Relaxed surfaces of Bi4Sb2S9 (P21/m)

Miller indices refer to the conventional cell with roughly a = 17.4 Å, b = 3.9 Å, c = 11.2 Å, beta = 94.4°. A slab's termination, or an adsorbate's site, needn't be the most stable one. Unless it was free, the lattice is the bulk crystal's, which may come from another functional.

A (100) slab (8 Bi, 18 S and 4 Sb atoms), relaxed in r2SCAN:
30
Lattice="3.9485 0 0 0 11.1361 0 0 0 30.5378" pbc="T T F"
S 2.961 2.395 6.938
Sb 0.987 3.953 7.633
S 0.987 10.598 7.845
S 2.961 5.904 8.85
Bi 2.961 0.653 9.098
Bi 0.987 8.073 9.613
S 0.987 3.092 9.906
S 2.961 9.401 10.823
Sb 2.961 4.881 11.098
S 0.987 6.549 11.789
S 2.961 1.022 12.778
Bi 0.987 10.396 13.465
S 0.987 3.863 13.793
S 2.961 8.567 14.713
Bi 2.961 2.561 14.988
Bi 0.987 6.333 15.55
S 0.987 0.326 15.825
S 2.961 5.03 16.744
Bi 2.961 9.633 17.072
S 0.987 7.871 17.76
S 2.961 2.344 18.748
Sb 0.987 4.012 19.44
S 0.987 10.629 19.715
S 2.961 5.802 20.632
Bi 2.961 0.82 20.925
Bi 0.987 8.24 21.44
S 0.987 2.989 21.688
S 2.961 9.431 22.693
Sb 2.961 4.94 22.904
S 0.987 6.499 23.599

A (100) slab with CO added as an adsorbate (16 Bi, 1 C, 1 O, 36 S and 8 Sb atoms), relaxed in r2SCAN with the first 30 atoms held:
62
Lattice="7.897 0 0 0 11.1361 0 0 0 30.5378" pbc="T T F"
S 2.961 2.395 5.688
S 6.91 2.395 5.688
Sb 0.987 3.953 6.383
Sb 4.936 3.953 6.383
S 0.987 10.598 6.595
S 4.936 10.598 6.595
S 2.961 5.904 7.6
S 6.91 5.904 7.6
Bi 2.961 0.653 7.848
Bi 6.91 0.653 7.848
Bi 0.987 8.073 8.363
Bi 4.936 8.073 8.363
S 0.987 3.092 8.656
S 4.936 3.092 8.656
S 2.961 9.401 9.573
S 6.91 9.401 9.573
Sb 2.961 4.881 9.848
Sb 6.91 4.881 9.848
S 0.987 6.549 10.539
S 4.936 6.549 10.539
S 2.961 1.022 11.528
S 6.91 1.022 11.528
Bi 0.987 10.396 12.215
Bi 4.936 10.396 12.215
S 0.987 3.863 12.543
S 4.936 3.863 12.543
S 2.961 8.567 13.463
S 6.91 8.567 13.463
Bi 2.961 2.561 13.738
Bi 6.91 2.561 13.738
Bi 0.987 6.332 14.3
Bi 4.936 6.332 14.3
S 0.987 0.325 14.575
S 4.936 0.325 14.575
S 2.962 5.029 15.494
S 6.91 5.028 15.494
Bi 2.961 9.634 15.822
Bi 6.91 9.633 15.824
S 0.987 7.87 16.51
S 4.935 7.87 16.51
S 2.966 2.336 17.498
S 6.915 2.337 17.495
Sb 0.996 4.004 18.181
Sb 4.942 4.005 18.181
S 0.993 10.625 18.469
S 4.939 10.625 18.469
S 2.966 5.797 19.373
S 6.914 5.796 19.378
Bi 2.966 0.838 19.697
Bi 6.914 0.808 19.67
Bi 0.99 8.239 20.175
Bi 4.942 8.239 20.175
S 1 2.985 20.431
S 4.933 2.985 20.43
S 2.966 9.417 21.438
S 6.914 9.424 21.441
Sb 2.965 4.93 21.642
Sb 6.914 4.948 21.656
S 0.991 6.495 22.342
S 4.94 6.495 22.342
C 2.967 1.301 23.106
O 2.938 1.173 24.224
